Relaxed surfaces of AlMnI3 (R-3)

Miller indices refer to the conventional cell with roughly a = 7.2 Å, c = 22.4 Å. A slab's termination, or an adsorbate's site, needn't be the most stable one. Unless it was free, the lattice is the bulk crystal's, which may come from another functional.

A (02-21) slab (8 Al, 24 I and 8 Mn atoms), relaxed in r2SCAN+rVV10+U with the first 16 atoms held:
40
Lattice="7.4287 0 0 -3.7144 15.1455 0 0 0 26.1581" pbc="T T F"
I 2.403 5.336 10.804
Al 0 7.775 11.007
I 4.79 9.484 11.261
I 2.638 12.778 11.713
Al 0 14.488 11.967
I 1.311 1.782 12.169
Mn 3.714 3.402 12.548
I 6.101 5.072 12.649
I 1.327 9.163 13.509
Mn 3.714 10.833 13.61
I -1.311 12.453 13.989
Al 3.714 14.892 14.191
I 4.79 1.456 14.445
I 2.638 4.75 14.897
Al 0 6.46 15.151
I 5.025 8.899 15.354
Al 3.383 2.072 7.058
I -2.13 10.331 7.097
I 2.188 13.185 7.567
Mn 0.033 11.623 8.132
I 0.826 2.182 8.152
Al 3.882 4.284 8.55
I -1.271 5.757 8.669
I 1.549 9.482 8.985
Mn 3.749 11.425 9.26
I -1.508 13.396 9.575
I 4.892 2.066 10.207
Mn -0.028 3.689 10.414
Mn 0.028 10.545 15.744
I 2.537 12.168 15.951
I 1.508 0.839 16.583
Mn 3.68 2.809 16.898
I 5.88 4.752 17.173
I 1.271 8.477 17.489
Al 3.547 9.951 17.608
Mn -0.033 2.612 18.026
I -0.826 12.053 18.006
I 5.241 1.049 18.591
I 2.13 3.903 19.061
Al 4.046 12.163 19.1

A (10-14) slab (12 Al, 36 I and 12 Mn atoms), relaxed in r2SCAN+rVV10+U with the first 26 atoms held:
60
Lattice="7.4287 0 0 0 22.7841 0 0 0 26.9805" pbc="T T F"
Al 3.714 6.605 11.374
Al 3.714 17.997 11.374
Mn 3.714 0.671 11.646
I 5.042 9.46 11.572
Mn 3.714 12.063 11.646
I 5.042 20.852 11.572
I 2.638 3.376 11.796
I 2.638 14.768 11.796
I 1.311 10.863 12.799
I 1.311 22.255 12.799
I 6.118 5.107 13.309
I 6.118 16.499 13.309
I 4.79 1.202 14.312
I 4.79 12.594 14.312
Mn 3.714 3.907 14.461
I 2.387 6.51 14.535
Mn 3.714 15.299 14.461
I 2.387 17.902 14.535
Al 3.714 9.365 14.734
Al 3.714 20.757 14.734
Al 0 0.058 15.607
Al 0 11.45 15.607
I 1.327 2.912 15.806
I 1.327 14.304 15.806
Mn 0 5.515 15.88
Mn 0 16.907 15.88
I 0.954 5.933 6.328
I 1.247 17.525 6.488
I 6.182 10.07 7.583
I 6.164 21.436 7.596
Mn 6.888 7.491 7.905
Al 0.181 13.507 7.959
Mn 6.875 18.922 7.974
I 5.194 16.808 8.537
I 5.005 5.662 8.71
Al 0.625 16.085 8.835
Al 0.43 4.347 8.863
I 2.351 11.733 9.041
I 2.347 0.1 9.166
Mn 7.277 22.206 10.124
I 1.001 7.76 10.213
Mn 7.393 10.491 10.162
I 6.021 1.838 10.383
I 0.832 18.694 10.386
I 6.215 13.115 10.5
I 6.468 8.332 15.941
I 6.034 19.359 16.418
I 4.914 15.488 17.086
I 5.136 4.331 17.171
I 2.728 10.497 17.649
I 2.611 21.207 17.699
Mn 7.42 21.235 17.768
Mn 0.658 8.722 18.157
Al 0.42 12.286 18.291
I 1.335 6.15 18.495
Al 2.219 14.49 18.526
I 1.081 16.997 18.577
Al 7.332 3.017 18.786
I 5.973 0.308 19.023
I 6.823 10.226 20.017

A (0001) slab (4 Al, 12 I and 4 Mn atoms), relaxed in r2SCAN+rVV10+U:
20
Lattice="7.4287 0 0 -3.7144 6.4335 0 0 0 28.5582" pbc="T T F"
Al 0 4.289 7.311
I 5.012 0.106 8.861
I 1.3 2.039 8.861
I 4.83 4.288 8.861
Mn 0 0 10.504
Mn 3.714 2.144 10.513
I 2.383 0.145 12.18
I 6.112 1.991 12.18
I 2.649 4.297 12.18
Al 0 4.289 13.884
Al 3.714 2.144 14.674
I 1.066 2.136 16.378
I -2.397 4.442 16.378
I 1.332 6.288 16.378
Mn 0 4.289 18.045
Mn 0 0 18.055
I -1.116 2.146 19.697
I 2.414 4.394 19.697
I -1.298 6.327 19.697
Al 3.714 2.144 21.247

A (11-23) slab (16 Al, 48 I and 16 Mn atoms), relaxed in r2SCAN+rVV10+U with the first 24 atoms held:
80
Lattice="12.8669 0 0 -4.289 16.7324 0 0 0 27.8943" pbc="T T F"
Mn 6.433 8.31 12.393
Mn 10.722 8.301 12.398
Mn 4.289 16.676 12.393
Mn 8.578 16.668 12.398
I 0.136 2.489 13.796
I 8.433 2.496 13.811
I -2.009 10.855 13.796
I 6.288 10.862 13.811
Al 2.144 5.267 13.901
Al 0 13.634 13.901
I 4.298 2.6 14.021
I 2.154 10.967 14.021
I 8.569 7.294 14.098
I 6.424 15.66 14.098
Al 10.722 4.627 14.218
Al 8.578 12.993 14.218
I -0.136 7.405 14.323
I 4.434 7.398 14.308
I -2.28 15.772 14.323
I 2.289 15.764 14.308
Mn 2.144 1.593 15.722
Mn 6.433 1.584 15.726
Mn 0 9.959 15.722
Mn 4.289 9.95 15.726
I 6.583 7.239 7.091
I 4.439 15.605 7.091
Al 2.188 1.688 7.526
I 10.691 7.193 7.498
Al 0.043 10.055 7.526
I 8.546 15.559 7.498
I 2.166 7.305 7.638
I 0.022 15.671 7.638
Al 10.731 0.598 7.714
Al 8.586 8.964 7.714
I 4.388 3.86 7.921
I 2.243 12.227 7.921
I -0.046 3.809 8.193
I -2.191 12.175 8.193
Al 10.013 3.171 8.364
Al 7.868 11.537 8.364
Mn 4.591 6.613 9.02
Mn 2.447 14.979 9.02
Mn 0.026 6.457 9.342
Mn -2.119 14.823 9.342
I 6.721 0.772 10.411
I 4.577 9.138 10.411
I 2.107 0.737 10.543
I -0.038 9.104 10.543
I 10.769 0.943 10.71
I 8.625 9.309 10.71
Al 4.634 3.138 10.758
Al 2.489 11.504 10.758
I 6.442 5.711 11.018
I 4.297 14.077 11.018
I 2.225 5.504 11.192
I 0.08 13.87 11.192
I 10.843 5.566 11.317
I 8.698 13.932 11.317
Al 8.976 5.397 16.474
Al 3.331 5.714 16.525
Al 6.831 13.763 16.474
Al 1.186 14.08 16.525
I 10.747 2.066 16.845
I 8.603 10.432 16.845
I 4.366 0.007 17.275
I 2.222 8.373 17.275
I 6.418 6.847 17.932
I 4.273 15.214 17.932
I 1.621 2.769 18.143
I 10.977 6.825 18.072
I -0.524 11.135 18.143
I 8.833 15.191 18.072
I 6.967 2.795 18.162
I 4.823 11.162 18.162
Mn 9.002 1.013 18.664
Mn 12.436 0.995 18.691
Mn 6.858 9.38 18.664
Mn 10.291 9.361 18.691
I 10.713 1.149 20.824
I 8.569 9.515 20.824
